Relaxed structures: Fm-3m SrO(100) on F-43m GaSb(110)

6 cells of SrO(100) on 3 of GaSb(110), with [011] along [1-1-2]; the film is strained by +2.8% and −3.1% in the plane and +0.2% along its normal. The learned potential PET-MAD placed the film on the substrate, for up to three pairs of terminations. DFT then relaxed up to 6 Å on each side of the interface, with the rest of the substrate held and the rest of the film rigid, and the same atoms of each slab alone.

The interface (33 Ga, 42 O, 33 Sb and 42 Sr atoms), relaxed in r2SCAN+rVV10:
150
Lattice="4.3202 6.1097 0 -8.6404 6.1097 0 0 0 53.76" pbc="T T F"
Sb -2.166 1.736 6.677
Sb -6.486 7.846 6.677
Sb -2.166 7.846 6.677
Ga -0.007 0.458 7.457
Ga -4.328 6.568 7.457
Ga -0.007 6.568 7.457
Ga -2.155 3.026 9.015
Ga -6.476 9.136 9.015
Ga -2.156 9.136 9.015
Sb -4.317 4.568 9.143
Sb 0.003 4.568 9.143
Sb -4.317 10.677 9.143
Sb -2.157 1.552 11.25
Sb -6.477 7.662 11.25
Sb -2.157 7.662 11.25
Ga 0.003 0.015 11.286
Ga -4.317 6.124 11.286
Ga 0.003 6.124 11.286
Ga -2.16 3.055 13.432
Ga 2.16 3.055 13.432
Sb -4.32 4.582 13.432
Sb 0 4.582 13.432
Ga -2.16 9.165 13.432
Sb -4.32 10.692 13.432
Ga 0 0 15.592
Sb -2.16 1.527 15.592
Ga -4.32 6.11 15.592
Ga 0 6.11 15.592
Sb -6.48 7.637 15.592
Sb -2.16 7.637 15.592
Ga -2.16 3.055 17.752
Ga 2.16 3.055 17.752
Sb -4.32 4.582 17.752
Sb 0 4.582 17.752
Ga -2.16 9.165 17.752
Sb -4.32 10.692 17.752
Ga 0 0 19.912
Sb -2.16 1.527 19.912
Ga -4.32 6.11 19.912
Ga 0 6.11 19.912
Sb -6.48 7.637 19.912
Sb -2.16 7.637 19.912
Ga -2.16 3.055 22.072
Ga 2.16 3.055 22.072
Sb -4.32 4.582 22.072
Sb 0 4.582 22.072
Ga -2.16 9.165 22.072
Sb -4.32 10.692 22.072
Ga -0.008 0.006 24.223
Sb -2.171 1.544 24.226
Ga 0.005 6.111 24.212
Sb -6.464 7.613 24.205
Sb -2.154 7.634 24.218
Ga -4.309 6.074 24.309
Ga -2.229 3.117 26.342
Sb 0.024 4.487 26.319
Sb -4.301 10.611 26.349
Ga -6.455 9.025 26.422
Ga -2.077 9.153 26.363
Sb -4.332 4.696 26.614
Ga -0.046 6.505 27.95
Ga 0.022 0.381 28.029
Sb -2.188 1.68 28.561
Sb -2.125 7.899 28.68
Sb -6.518 7.863 28.806
Ga -4.265 6.221 28.968
O -4.176 5.636 30.755
Sr -3.755 3.02 31.466
Sr 1.287 4.127 31.584
Sr -6.689 5.134 31.562
Sr -1.535 6.174 31.618
Sr -4.459 8.336 31.625
Sr -0.851 1.112 31.665
O -4.81 10.773 31.741
O -1.24 3.677 31.789
O 0.876 6.651 31.767
O -6.963 7.64 31.851
O -1.96 8.75 31.855
O -0.887 1.074 34.215
O -3.747 3.177 34.164
Sr -1.23 3.632 34.203
O 1.312 4.157 34.201
O -6.58 5.171 34.187
O -1.649 6.165 34.18
Sr 0.927 6.689 34.206
Sr -6.988 7.713 34.229
O -4.459 8.174 34.174
Sr -1.93 8.733 34.22
Sr -4.828 10.771 34.214
Sr -4.116 5.663 34.3
Sr -0.868 1.089 36.788
Sr -3.748 3.126 36.788
O -1.228 3.635 36.788
Sr 1.292 4.144 36.788
Sr -6.629 5.162 36.788
O -4.108 5.671 36.788
Sr -1.588 6.181 36.788
O 0.932 6.69 36.788
O -6.989 7.708 36.788
Sr -4.469 8.217 36.788
O -1.948 8.726 36.788
O -4.829 10.763 36.788
O -0.868 1.089 39.368
O -3.748 3.126 39.368
Sr -1.228 3.635 39.368
O 1.292 4.144 39.368
O -6.629 5.162 39.368
Sr -4.108 5.671 39.368
O -1.588 6.181 39.368
Sr 0.932 6.69 39.368
Sr -6.989 7.708 39.368
O -4.469 8.217 39.368
Sr -1.948 8.726 39.368
Sr -4.829 10.763 39.368
Sr -0.868 1.089 41.948
Sr -3.748 3.126 41.948
O -1.228 3.635 41.948
Sr 1.292 4.144 41.948
Sr -6.629 5.162 41.948
O -4.108 5.671 41.948
Sr -1.588 6.181 41.948
O 0.932 6.69 41.948
O -6.989 7.708 41.948
Sr -4.469 8.217 41.948
O -1.948 8.726 41.948
O -4.829 10.763 41.948
O -0.871 1.088 44.527
O -3.751 3.124 44.527
Sr -1.227 3.636 44.527
O 1.29 4.143 44.527
O -6.631 5.161 44.527
Sr -4.107 5.673 44.527
O -1.591 6.179 44.527
Sr 0.933 6.691 44.527
Sr -6.988 7.709 44.527
O -4.471 8.216 44.527
Sr -1.947 8.728 44.527
Sr -4.827 10.764 44.527
O -1.229 3.628 47.005
O -4.109 5.665 47.005
O 0.931 6.683 47.005
O -6.989 7.701 47.005
O -1.949 8.719 47.005
O -4.829 10.756 47.005
Sr -0.869 1.089 47.077
Sr -3.749 3.125 47.077
Sr 1.291 4.143 47.077
Sr -6.629 5.162 47.077
Sr -1.589 6.18 47.077
Sr -4.469 8.216 47.077

The strained slab of Fm-3m SrO(100) alone (42 O and 42 Sr atoms), relaxed in r2SCAN+rVV10:
84
Lattice="4.3202 6.1097 0 -8.6404 6.1097 0 0 0 28.8" pbc="T T F"
Sr -0.861 1.089 6.707
Sr -3.741 3.126 6.707
Sr 1.3 4.144 6.707
Sr -6.621 5.163 6.707
Sr -1.58 6.181 6.707
Sr -4.461 8.217 6.707
O -1.22 3.633 6.766
O -4.101 5.67 6.766
O 0.94 6.688 6.766
O -6.981 7.706 6.766
O -1.94 8.725 6.766
O -4.821 10.761 6.766
O -0.861 1.089 9.226
O -3.741 3.126 9.226
O 1.3 4.144 9.226
O -6.621 5.162 9.226
O -1.581 6.181 9.226
O -4.461 8.217 9.226
Sr -1.22 3.635 9.251
Sr -4.101 5.672 9.251
Sr 0.94 6.69 9.251
Sr -6.981 7.709 9.251
Sr -1.94 8.727 9.251
Sr -4.821 10.764 9.251
Sr -0.86 1.09 11.82
Sr -3.74 3.127 11.82
O -1.22 3.636 11.82
Sr 1.3 4.145 11.82
Sr -6.62 5.163 11.82
O -4.1 5.673 11.82
Sr -1.58 6.182 11.82
O 0.94 6.691 11.82
O -6.98 7.709 11.82
Sr -4.46 8.218 11.82
O -1.94 8.727 11.82
O -4.82 10.764 11.82
O -0.86 1.09 14.4
O -3.74 3.127 14.4
Sr -1.22 3.636 14.4
O 1.3 4.145 14.4
O -6.62 5.163 14.4
Sr -4.1 5.673 14.4
O -1.58 6.182 14.4
Sr 0.94 6.691 14.4
Sr -6.98 7.709 14.4
O -4.46 8.218 14.4
Sr -1.94 8.727 14.4
Sr -4.82 10.764 14.4
Sr -0.86 1.09 16.98
Sr -3.74 3.127 16.98
O -1.22 3.636 16.98
Sr 1.3 4.145 16.98
Sr -6.62 5.163 16.98
O -4.1 5.673 16.98
Sr -1.58 6.182 16.98
O 0.94 6.691 16.98
O -6.98 7.709 16.98
Sr -4.46 8.218 16.98
O -1.94 8.727 16.98
O -4.82 10.764 16.98
O -0.862 1.089 19.559
O -3.742 3.126 19.559
Sr -1.219 3.637 19.559
O 1.298 4.144 19.559
O -6.622 5.162 19.559
Sr -4.099 5.674 19.559
O -1.582 6.18 19.559
Sr 0.941 6.692 19.559
Sr -6.979 7.71 19.559
O -4.462 8.217 19.559
Sr -1.939 8.729 19.559
Sr -4.819 10.765 19.559
O -1.22 3.629 22.038
O -4.101 5.665 22.038
O 0.94 6.684 22.038
O -6.981 7.702 22.038
O -1.94 8.72 22.038
O -4.821 10.757 22.038
Sr -0.861 1.089 22.109
Sr -3.741 3.126 22.109
Sr 1.299 4.144 22.109
Sr -6.621 5.163 22.109
Sr -1.581 6.181 22.109
Sr -4.461 8.217 22.109
